Zn3SiSe (P3m1)

This crystal was built from Ca3SiSe (P3m1; itself a randomly generated crystal) by replacing Ca by Zn.

Structure relaxed by r2SCAN in the program VASP. Relaxed separately: PBEsol (GPAW) and the machine-learned potential MACE-MPA-0.

Computing times, on virtual CPUs of a shared Intel Xeon server
Method | k-points | One run
r2SCAN (VASP) | 11×11×6 | not given
r2SCAN (GPAW) | 11×11×6 | 3.2 min on 8 CPUs
PBEsol (GPAW) | 11×11×6 | 3.4 min on 2 CPUs
LAK (VASP) | 11×11×6 | not given
HSE06 (VASP) | 6×6×4 | not given
MACE-MPA-0 | n/a | under 1 s on 1 CPU
One run is the wall time to compute the 5-atom cell from scratch, at fixed geometry with those k-points, plus any analysis of its bands, orbitals and charges, which differs between methods.

An atom moved by 1.1 Å as the cell relaxed, so its bonds may not be those that it was built with. The density of states is a broadened average over interpolated bands, and can be 20% or more from the value at the Fermi level itself.

The crystal is trigonal (P3m1). Its primitive cell in POSCAR format:
Zn3SiSe
1.0
4.0472 0 0
-2.0236 3.505 0
0 0 7.1846
Si Zn Se
1 3 1
Direct
0 0 0.3049
0.6667 0.3333 0.3519
0.3333 0.6667 0.4948
0.6667 0.3333 0.7447
0.3333 0.6667 0.8559

Method | Formation energy (eV/atom) | Volume per atom (Å³) | Density of states at E_F (states/eV per atom)
r2SCAN | −0.006 | 20.38 | 0.16
PBEsol | 0.044 | 19.18 | 0.19
MACE-MPA-0 | −0.008 | 21.45 | n/a

It has no band gap in r2SCAN. BLYP in the program VASP has no result, as its relaxation didn't settle in 14 steps.

At 0 K, MACE-MPA-0 finds almost no stiffness against one strain.